Relaxed surfaces of MnN (F-43m)

Miller indices refer to the conventional cell with roughly a = 4.3 Å. A slab's termination, or an adsorbate's site, needn't be the most stable one. Unless it was free, the lattice is the bulk crystal's, which may come from another functional.

A (111) slab (6 Mn and 6 N atoms, net moment 1.2 μB), relaxed in r2SCAN with the first 4 atoms held:
12
Lattice="3.1436 0 0 -1.5718 2.7224 0 0 0 27.7081" pbc="T T F"
N 1.572 0.907 12.265
Mn 0 1.815 12.88
N 0 1.815 14.828
Mn 0 0 15.443
N 0 1.815 7.314
Mn 0 0 7.782
N 0 0 9.671
Mn 1.572 0.907 10.306
N 0 0 17.392
Mn 1.572 0.907 18
N 1.572 0.907 20.022
Mn 0 1.815 20.368

A (331) slab (12 Mn and 12 N atoms, net moment 2.3 μB), relaxed in r2SCAN with the first 8 atoms held:
24
Lattice="3.1436 0 0 1.5718 6.8451 0 0 0 25.7629" pbc="T T F"
Mn 1.572 3.226 11.217
N 3.144 2.164 11.489
Mn 3.144 5.747 12.236
N 1.572 4.684 12.508
Mn 3.144 1.422 13.255
N 1.572 0.36 13.527
Mn 1.572 3.942 14.274
N 3.144 2.88 14.546
Mn 1.572 6.787 7.449
N 3.144 5.836 7.465
N 3.144 1.607 8.248
Mn 1.572 2.675 8.27
Mn 3.144 5.168 9.205
N 1.572 4.153 9.469
Mn 3.144 0.766 10.106
N 3.144 6.564 10.493
Mn 3.144 6.526 15.343
N 1.572 5.422 15.583
Mn 3.144 2.258 16.323
N 1.572 1.211 16.623
Mn 1.572 4.664 17.268
N 3.144 3.753 17.458
Mn 1.572 0.047 18.138
N 1.572 6.026 18.509

A (110) slab (14 Mn and 14 N atoms), relaxed in r2SCAN:
28
Lattice="5.4371 0 0 -1.8176 5.1326 0 0 0 23.7108" pbc="T T F"
N 4.474 0.78 7.119
N 0.846 3.346 7.119
Mn -0.763 2.548 7.34
Mn 1.047 5.114 7.34
Mn 1.761 2.535 8.616
Mn 3.571 5.102 8.616
N 1.84 0.601 8.729
N 3.65 3.168 8.729
N 4.543 0.614 10.254
Mn 4.521 2.528 10.335
N 0.915 3.181 10.254
Mn 0.894 5.094 10.335
Mn 5.357 0.005 11.855
N 1.742 0.674 11.855
Mn 1.73 2.572 11.855
N 3.552 3.241 11.855
Mn 4.521 2.528 13.376
Mn 0.894 5.094 13.376
N 4.543 0.614 13.457
N 0.915 3.181 13.457
N 1.84 0.601 14.982
N 3.65 3.168 14.982
Mn 1.761 2.535 15.095
Mn 3.571 5.102 15.095
Mn -0.763 2.548 16.371
Mn 1.047 5.114 16.371
N 4.474 0.78 16.592
N 0.846 3.346 16.592
